Relaxed structures from a DFT study of atomic H adsorbed on Al-terminated θ-CuAl2(001) precovered with 6.8 CH3 per nm²

They can include metastable forms and reference structures, such as a clean host or a free molecule. Learned potentials proposed many of the starting structures, and made any amorphous part.

A slab (Al64C10Cu24H31), relaxed in rev-vdW-DF2 with the first 48 atoms held:
129
Lattice="12.0884 0 0 0 12.0884 0 0 0 22.5" pbc="T T F"
Al 3.979 0.957 6
Al 10.023 0.957 6
Al 0.957 2.065 6
Al 7.001 2.065 6
Al 5.088 3.979 6
Al 11.132 3.979 6
Al 2.065 5.088 6
Al 8.11 5.088 6
Al 3.979 7.001 6
Al 10.023 7.001 6
Al 0.957 8.11 6
Al 7.001 8.11 6
Al 5.088 10.023 6
Al 11.132 10.023 6
Al 2.065 11.132 6
Al 8.11 11.132 6
Cu 0 0 7.218
Cu 6.044 0 7.218
Cu 3.022 3.022 7.218
Cu 9.066 3.022 7.218
Cu 0 6.044 7.218
Cu 6.044 6.044 7.218
Cu 3.022 9.066 7.218
Cu 9.066 9.066 7.218
Al 2.065 0.957 8.435
Al 8.11 0.957 8.435
Al 5.088 2.065 8.435
Al 11.132 2.065 8.435
Al 0.957 3.979 8.435
Al 7.001 3.979 8.435
Al 3.979 5.088 8.435
Al 10.023 5.088 8.435
Al 2.065 7.001 8.435
Al 8.11 7.001 8.435
Al 5.088 8.11 8.435
Al 11.132 8.11 8.435
Al 0.957 10.023 8.435
Al 7.001 10.023 8.435
Al 3.979 11.132 8.435
Al 10.023 11.132 8.435
Cu 0 0 9.653
Cu 6.044 0 9.653
Cu 3.022 3.022 9.653
Cu 9.066 3.022 9.653
Cu 0 6.044 9.653
Cu 6.044 6.044 9.653
Cu 3.022 9.066 9.653
Cu 9.066 9.066 9.653
Al 11.208 9.929 10.67
Al 0.92 2.11 10.757
Al 5.122 3.954 10.751
Al 3.964 6.979 10.842
Al 10.027 6.975 10.818
Al 1.028 8.039 10.841
Al 6.972 8.148 10.782
Al 5.041 10.065 10.833
Al 3.963 0.933 10.869
Al 10.026 0.998 10.901
Al 7.067 2.014 10.888
Al 11.055 4.033 10.909
Al 8.111 5.04 10.867
Al 2.085 5.117 10.85
Al 8.09 11.134 10.873
Al 2.089 11.165 10.866
Cu 0.023 0.074 12.108
Cu 3.033 3.052 12.065
Cu 6.044 5.998 12.114
Cu 9.062 9.044 12.085
Cu 3.001 9.064 12.125
Cu 12.07 6.098 12.196
Cu 6.068 12.053 12.2
Cu 9.057 3.003 12.266
Al 5.252 2.237 12.94
Al 8.3 6.82 12.94
Al 0.691 9.957 12.94
Al 10.012 11.132 12.878
Al 0.806 3.863 12.95
Al 5.245 8.147 12.97
Al 1.788 1.321 13.357
Al 4.313 4.762 13.39
Al 1.569 7.504 13.543
Al 7.184 10.011 13.494
Al 4.412 10.653 13.505
Al 7.826 1.205 13.628
Al 11.021 1.937 13.558
Al 7.19 4.226 13.612
Al 10.228 4.928 13.605
Al 10.831 8.025 13.59
H 9.099 12.016 13.963
C 2.256 1.266 15.287
C 3.778 4.805 15.302
H 3.34 1.193 15.448
H 2.689 4.88 15.426
C 10.926 1.342 15.472
C 1.976 7.497 15.489
C 7.554 9.957 15.455
C 4.042 10.666 15.458
H 11.19 0.275 15.553
C 7.387 1.349 15.578
C 7.191 4.73 15.557
C 10.662 4.746 15.556
C 10.588 8.161 15.57
H 6.298 1.378 15.744
H 1.922 2.229 15.703
H 4.094 3.838 15.726
H 11.748 4.816 15.733
H 6.952 5.801 15.665
H 3.057 7.471 15.679
H 8.541 10.342 15.746
H 2.965 10.697 15.671
H 1.762 0.46 15.847
H 7.504 8.897 15.761
H 9.942 1.482 15.937
H 4.254 5.606 15.884
H 9.599 7.828 15.915
H 1.586 8.442 15.898
H 10.703 9.222 15.851
H 4.436 9.719 15.859
H 7.818 2.245 16.043
H 10.311 3.799 15.985
H 1.504 6.668 16.035
H 6.785 10.501 16.021
H 4.53 11.493 15.992
H 7.784 0.468 16.102
H 11.661 1.911 16.061
H 6.418 4.158 16.09
H 8.151 4.546 16.055
H 10.179 5.567 16.105
H 11.354 7.589 16.111

A slab (Al64C10Cu24H31), relaxed in rev-vdW-DF2 with the first 48 atoms held:
129
Lattice="12.0884 0 0 0 12.0884 0 0 0 22.5" pbc="T T F"
Al 3.979 0.957 6
Al 10.023 0.957 6
Al 0.957 2.065 6
Al 7.001 2.065 6
Al 5.088 3.979 6
Al 11.132 3.979 6
Al 2.065 5.088 6
Al 8.11 5.088 6
Al 3.979 7.001 6
Al 10.023 7.001 6
Al 0.957 8.11 6
Al 7.001 8.11 6
Al 5.088 10.023 6
Al 11.132 10.023 6
Al 2.065 11.132 6
Al 8.11 11.132 6
Cu 0 0 7.218
Cu 6.044 0 7.218
Cu 3.022 3.022 7.218
Cu 9.066 3.022 7.218
Cu 0 6.044 7.218
Cu 6.044 6.044 7.218
Cu 3.022 9.066 7.218
Cu 9.066 9.066 7.218
Al 2.065 0.957 8.435
Al 8.11 0.957 8.435
Al 5.088 2.065 8.435
Al 11.132 2.065 8.435
Al 0.957 3.979 8.435
Al 7.001 3.979 8.435
Al 3.979 5.088 8.435
Al 10.023 5.088 8.435
Al 2.065 7.001 8.435
Al 8.11 7.001 8.435
Al 5.088 8.11 8.435
Al 11.132 8.11 8.435
Al 0.957 10.023 8.435
Al 7.001 10.023 8.435
Al 3.979 11.132 8.435
Al 10.023 11.132 8.435
Cu 0 0 9.653
Cu 6.044 0 9.653
Cu 3.022 3.022 9.653
Cu 9.066 3.022 9.653
Cu 0 6.044 9.653
Cu 6.044 6.044 9.653
Cu 3.022 9.066 9.653
Cu 9.066 9.066 9.653
Al 0.929 2.102 10.771
Al 5.119 3.956 10.761
Al 8.111 5.059 10.845
Al 3.913 6.926 10.757
Al 10.041 7.004 10.816
Al 0.972 8.08 10.818
Al 6.987 8.13 10.795
Al 5.075 10.038 10.813
Al 11.137 9.992 10.755
Al 8.111 11.152 10.821
Al 3.965 0.932 10.879
Al 10.028 1.009 10.866
Al 7.065 2.027 10.879
Al 11.064 4.032 10.889
Al 2.054 5.091 10.854
Al 2.08 11.153 10.872
Cu 0.008 0.081 12.127
Cu 3.025 3.041 12.086
Cu 6.048 6.012 12.113
Cu 2.972 9.038 12.095
Cu 9.035 9.087 12.115
Cu 12.072 6.104 12.199
Cu 6.09 12.052 12.174
Cu 9.062 3.04 12.25
Al 5.29 2.232 12.944
Al 0.763 3.851 12.948
Al 8.321 6.826 12.928
Al 5.117 8.128 12.864
Al 0.666 9.963 12.954
Al 9.871 11.31 12.959
Al 4.098 10.994 13.228
Al 1.718 1.36 13.443
Al 4.336 4.745 13.399
Al 7.922 1.144 13.608
Al 10.921 1.86 13.604
Al 7.207 4.233 13.606
Al 10.234 4.926 13.617
Al 1.566 7.523 13.552
Al 10.826 8.028 13.591
Al 7.313 10.259 13.592
H 5.947 9.028 13.961
C 3.881 10.829 15.196
C 3.791 4.833 15.305
C 2.172 1.419 15.383
H 2.701 4.913 15.421
H 3.259 1.415 15.541
C 7.438 1.357 15.545
C 7.2 4.755 15.548
C 1.955 7.512 15.503
H 4.332 9.865 15.48
H 2.823 10.798 15.491
C 10.895 1.368 15.553
C 10.667 4.768 15.57
H 6.958 5.827 15.64
C 10.554 8.192 15.565
C 7.552 10.1 15.568
H 11.159 0.304 15.671
H 6.349 1.275 15.698
H 11.753 4.823 15.745
H 3.034 7.489 15.705
H 1.784 2.377 15.764
H 4.102 3.876 15.754
H 7.539 9.026 15.817
H 10.636 9.262 15.822
H 4.382 11.625 15.766
H 4.267 5.646 15.868
H 9.569 7.839 15.903
H 1.557 8.454 15.909
H 8.497 10.522 15.939
H 1.727 0.607 15.973
H 9.921 1.53 16.032
H 7.763 2.319 15.962
H 10.302 3.833 16.012
H 1.483 6.68 16.045
H 7.916 0.558 16.127
H 11.642 1.962 16.098
H 6.425 4.189 16.085
H 8.158 4.581 16.053
H 10.199 5.604 16.108
H 11.329 7.652 16.127
H 6.719 10.579 16.103

A slab (Al64C10Cu24H31), relaxed in rev-vdW-DF2 with the first 48 atoms held:
129
Lattice="12.0884 0 0 0 12.0884 0 0 0 22.5" pbc="T T F"
Al 3.979 0.957 6
Al 10.023 0.957 6
Al 0.957 2.065 6
Al 7.001 2.065 6
Al 5.088 3.979 6
Al 11.132 3.979 6
Al 2.065 5.088 6
Al 8.11 5.088 6
Al 3.979 7.001 6
Al 10.023 7.001 6
Al 0.957 8.11 6
Al 7.001 8.11 6
Al 5.088 10.023 6
Al 11.132 10.023 6
Al 2.065 11.132 6
Al 8.11 11.132 6
Cu 0 0 7.218
Cu 6.044 0 7.218
Cu 3.022 3.022 7.218
Cu 9.066 3.022 7.218
Cu 0 6.044 7.218
Cu 6.044 6.044 7.218
Cu 3.022 9.066 7.218
Cu 9.066 9.066 7.218
Al 2.065 0.957 8.435
Al 8.11 0.957 8.435
Al 5.088 2.065 8.435
Al 11.132 2.065 8.435
Al 0.957 3.979 8.435
Al 7.001 3.979 8.435
Al 3.979 5.088 8.435
Al 10.023 5.088 8.435
Al 2.065 7.001 8.435
Al 8.11 7.001 8.435
Al 5.088 8.11 8.435
Al 11.132 8.11 8.435
Al 0.957 10.023 8.435
Al 7.001 10.023 8.435
Al 3.979 11.132 8.435
Al 10.023 11.132 8.435
Cu 0 0 9.653
Cu 6.044 0 9.653
Cu 3.022 3.022 9.653
Cu 9.066 3.022 9.653
Cu 0 6.044 9.653
Cu 6.044 6.044 9.653
Cu 3.022 9.066 9.653
Cu 9.066 9.066 9.653
Al 11.16 3.927 10.731
Al 6.966 8.168 10.736
Al 3.957 0.918 10.845
Al 0.986 2.053 10.787
Al 5.102 3.944 10.779
Al 10 6.962 10.799
Al 11.215 9.974 10.784
Al 5.051 10.061 10.828
Al 10.019 0.972 10.854
Al 7.032 2.006 10.858
Al 8.071 5.014 10.884
Al 2.081 5.11 10.857
Al 3.959 6.993 10.856
Al 0.98 8.111 10.872
Al 8.076 11.105 10.875
Al 2.072 11.163 10.862
Cu 0.007 0.074 12.12
Cu 3.029 3.042 12.091
Cu 5.984 5.934 12.139
Cu 12.071 6.08 12.114
Cu 9.132 9.027 12.124
Cu 3.034 9.101 12.115
Cu 9.016 2.909 12.191
Cu 6.062 12.012 12.203
Al 5.245 2.163 12.921
Al 9.945 11.215 12.852
Al 0.751 3.88 12.964
Al 10.001 4.984 12.996
Al 8.086 6.912 12.953
Al 5.311 8.143 12.954
Al 2.087 6.976 13.115
Al 0.974 10.071 13.141
Al 1.738 1.352 13.398
Al 4.374 4.605 13.546
Al 7.225 9.991 13.525
Al 4.436 10.621 13.542
Al 7.789 1.174 13.626
Al 10.968 1.987 13.559
Al 7.198 4.124 13.571
Al 10.64 7.563 13.604
H 9.084 12.034 14.015
C 0.391 10.193 15.045
C 2.382 7.018 15.076
H 11.383 10.142 15.14
C 2.337 1.355 15.297
H 3.429 1.247 15.37
H 3.443 7.024 15.359
H 1.957 7.978 15.401
H 0.682 11.208 15.354
C 10.791 1.744 15.535
C 4.198 4.493 15.533
C 7.59 4.637 15.479
C 7.687 9.864 15.468
C 4.131 10.691 15.507
C 7.342 1.304 15.575
H 1.874 6.21 15.621
C 10.756 7.515 15.593
H 6.317 1.669 15.746
H 2.082 2.355 15.683
H 8.641 4.446 15.748
H 7.391 5.707 15.654
H 7.802 8.789 15.689
H 8.627 10.364 15.749
H 10.238 0.847 15.849
H 3.146 4.479 15.847
H 0.821 9.48 15.758
H 3.072 10.809 15.77
H 4.658 3.55 15.865
H 10.223 6.614 15.935
H 11.793 7.452 15.949
H 4.473 9.726 15.914
H 7.42 0.299 16.014
H 1.875 0.609 15.956
H 11.797 1.693 15.978
H 10.287 2.623 15.97
H 4.704 11.493 15.995
H 8.032 1.964 16.118
H 4.704 5.319 16.053
H 10.278 8.386 16.063
H 6.883 10.247 16.114
H 6.957 4.062 16.17

A slab (Al64C10Cu24H31), relaxed in rev-vdW-DF2 with the first 48 atoms held:
129
Lattice="12.0884 0 0 0 12.0884 0 0 0 22.5" pbc="T T F"
Al 3.979 0.957 6
Al 10.023 0.957 6
Al 0.957 2.065 6
Al 7.001 2.065 6
Al 5.088 3.979 6
Al 11.132 3.979 6
Al 2.065 5.088 6
Al 8.11 5.088 6
Al 3.979 7.001 6
Al 10.023 7.001 6
Al 0.957 8.11 6
Al 7.001 8.11 6
Al 5.088 10.023 6
Al 11.132 10.023 6
Al 2.065 11.132 6
Al 8.11 11.132 6
Cu 0 0 7.218
Cu 6.044 0 7.218
Cu 3.022 3.022 7.218
Cu 9.066 3.022 7.218
Cu 0 6.044 7.218
Cu 6.044 6.044 7.218
Cu 3.022 9.066 7.218
Cu 9.066 9.066 7.218
Al 2.065 0.957 8.435
Al 8.11 0.957 8.435
Al 5.088 2.065 8.435
Al 11.132 2.065 8.435
Al 0.957 3.979 8.435
Al 7.001 3.979 8.435
Al 3.979 5.088 8.435
Al 10.023 5.088 8.435
Al 2.065 7.001 8.435
Al 8.11 7.001 8.435
Al 5.088 8.11 8.435
Al 11.132 8.11 8.435
Al 0.957 10.023 8.435
Al 7.001 10.023 8.435
Al 3.979 11.132 8.435
Al 10.023 11.132 8.435
Cu 0 0 9.653
Cu 6.044 0 9.653
Cu 3.022 3.022 9.653
Cu 9.066 3.022 9.653
Cu 0 6.044 9.653
Cu 6.044 6.044 9.653
Cu 3.022 9.066 9.653
Cu 9.066 9.066 9.653
Al 3.977 0.942 10.837
Al 10.005 0.941 10.791
Al 0.962 2.049 10.78
Al 11.149 3.951 10.753
Al 8.132 5.119 10.772
Al 0.929 8.144 10.783
Al 5.101 10.011 10.765
Al 2.085 11.173 10.841
Al 6.97 2.079 10.884
Al 5.096 3.947 10.878
Al 2.067 5.087 10.872
Al 3.952 6.973 10.853
Al 10.041 7.064 10.871
Al 7.048 8.089 10.853
Al 11.054 10.064 10.873
Al 8.08 11.088 10.867
Cu 12.023 0.054 12.14
Cu 2.988 2.981 12.103
Cu 9.08 3.029 12.09
Cu 6.075 6.029 12.123
Cu 3.006 9.084 12.092
Cu 6.022 12.066 12.146
Cu 0.026 6.129 12.159
Cu 9.041 9.077 12.249
Al 8.315 0.785 12.946
Al 9.897 5.271 12.937
Al 5.282 8.277 12.933
Al 0.744 9.935 12.925
Al 0.687 3.9 12.982
Al 3.988 5.077 13.112
Al 4.818 1.82 13.318
Al 1.548 1.416 13.436
Al 7.388 4.334 13.432
Al 1.655 7.492 13.53
Al 4.322 10.747 13.456
Al 10.824 1.952 13.597
Al 7.894 7.188 13.594
Al 10.897 7.941 13.602
Al 7.203 10.269 13.621
Al 10.228 10.98 13.612
H 1.876 1.005 14.944
C 3.692 5.089 15.067
C 4.983 1.802 15.293
H 2.63 5.06 15.349
C 3.713 10.764 15.349
C 7.459 3.92 15.379
H 4.143 4.155 15.427
H 2.641 10.999 15.422
C 7.326 7.247 15.522
C 10.723 7.447 15.543
C 1.961 7.638 15.496
H 5.677 1.01 15.606
C 10.633 2.17 15.573
H 7.488 2.837 15.564
H 4.175 5.926 15.588
H 6.264 6.962 15.604
C 7.322 10.688 15.583
C 10.718 10.891 15.554
H 3.983 1.575 15.694
H 5.323 2.739 15.739
H 10.838 6.359 15.684
H 3.034 7.67 15.729
H 3.868 9.747 15.74
H 11.781 11.152 15.691
H 10.679 3.251 15.79
H 8.404 4.344 15.752
H 1.52 8.589 15.828
H 7.396 11.772 15.758
H 9.691 1.781 15.986
H 6.636 4.364 15.955
H 9.759 7.744 15.975
H 7.448 8.229 15.993
H 10.545 9.908 16.007
H 4.262 11.467 15.985
H 11.474 1.689 16.096
H 7.909 6.518 16.103
H 1.504 6.823 16.073
H 11.515 7.941 16.121
H 8.194 10.22 16.059
H 6.417 10.322 16.093
H 10.12 11.628 16.108

A slab (Al64C10Cu24H31), relaxed in rev-vdW-DF2 with the first 48 atoms held:
129
Lattice="12.0884 0 0 0 12.0884 0 0 0 22.5" pbc="T T F"
Al 3.979 0.957 6
Al 10.023 0.957 6
Al 0.957 2.065 6
Al 7.001 2.065 6
Al 5.088 3.979 6
Al 11.132 3.979 6
Al 2.065 5.088 6
Al 8.11 5.088 6
Al 3.979 7.001 6
Al 10.023 7.001 6
Al 0.957 8.11 6
Al 7.001 8.11 6
Al 5.088 10.023 6
Al 11.132 10.023 6
Al 2.065 11.132 6
Al 8.11 11.132 6
Cu 0 0 7.218
Cu 6.044 0 7.218
Cu 3.022 3.022 7.218
Cu 9.066 3.022 7.218
Cu 0 6.044 7.218
Cu 6.044 6.044 7.218
Cu 3.022 9.066 7.218
Cu 9.066 9.066 7.218
Al 2.065 0.957 8.435
Al 8.11 0.957 8.435
Al 5.088 2.065 8.435
Al 11.132 2.065 8.435
Al 0.957 3.979 8.435
Al 7.001 3.979 8.435
Al 3.979 5.088 8.435
Al 10.023 5.088 8.435
Al 2.065 7.001 8.435
Al 8.11 7.001 8.435
Al 5.088 8.11 8.435
Al 11.132 8.11 8.435
Al 0.957 10.023 8.435
Al 7.001 10.023 8.435
Al 3.979 11.132 8.435
Al 10.023 11.132 8.435
Cu 0 0 9.653
Cu 6.044 0 9.653
Cu 3.022 3.022 9.653
Cu 9.066 3.022 9.653
Cu 0 6.044 9.653
Cu 6.044 6.044 9.653
Cu 3.022 9.066 9.653
Cu 9.066 9.066 9.653
Al 3.974 0.945 10.847
Al 10.049 0.979 10.834
Al 0.949 2.074 10.79
Al 7.002 2.101 10.821
Al 5.062 4.01 10.815
Al 11.086 4.024 10.842
Al 2.103 5.125 10.822
Al 9.955 6.936 10.794
Al 0.954 8.13 10.78
Al 5.122 9.996 10.77
Al 8.126 11.126 10.826
Al 2.122 11.183 10.806
Al 8.072 5.042 10.93
Al 3.983 6.976 10.862
Al 7.064 8.042 10.873
Al 11.069 10.099 10.892
Cu 3.009 3.013 12.093
Cu 0.024 6.073 12.11
Cu 3.038 9.057 12.093
Cu 6.058 12.05 12.124
Cu 12.083 0.079 12.176
Cu 9.116 3.05 12.17
Cu 6.064 6.014 12.193
Cu 9.004 9.091 12.183
Al 8.331 0.77 12.946
Al 0.804 3.882 12.919
Al 11.136 8.182 12.945
Al 5.222 2.113 12.976
Al 5.262 8.259 12.963
Al 0.93 10.058 12.958
Al 4.366 4.65 13.449
Al 4.329 10.794 13.395
Al 1.65 1.403 13.499
Al 7.167 3.993 13.473
H 8.988 5.989 13.491
Al 1.639 7.473 13.497
Al 10.901 1.923 13.601
Al 10.325 4.917 13.564
Al 7.867 7.298 13.602
Al 7.195 10.272 13.603
Al 10.227 10.948 13.589
C 3.808 10.835 15.314
C 7.412 3.83 15.448
C 3.914 4.82 15.373
H 2.721 10.924 15.45
C 2.025 1.45 15.454
H 2.834 4.912 15.546
C 10.86 5.229 15.468
C 1.92 7.448 15.464
C 10.712 10.472 15.484
C 10.668 1.771 15.585
H 10.883 6.325 15.61
C 7.725 7.405 15.585
C 7.259 10.701 15.564
H 3.105 1.45 15.66
H 7.368 2.749 15.669
H 11.869 4.849 15.691
H 2.985 7.466 15.734
H 10.505 9.412 15.706
H 4.111 9.863 15.735
H 11.782 10.648 15.686
H 7.259 11.791 15.729
H 1.609 2.395 15.838
H 8.358 4.212 15.848
H 9.615 1.63 15.875
H 4.25 3.89 15.858
H 4.421 5.666 15.86
H 6.856 7.973 15.945
H 1.456 8.366 15.86
H 4.297 11.631 15.892
H 1.564 0.626 16.016
H 11.25 0.935 15.992
H 6.586 4.311 15.991
H 7.654 6.382 15.981
H 1.446 6.591 15.962
H 8.628 7.868 16.015
H 11.031 2.691 16.064
H 6.37 10.286 16.059
H 8.141 10.278 16.06
H 10.171 4.815 16.218
H 10.135 11.085 16.193
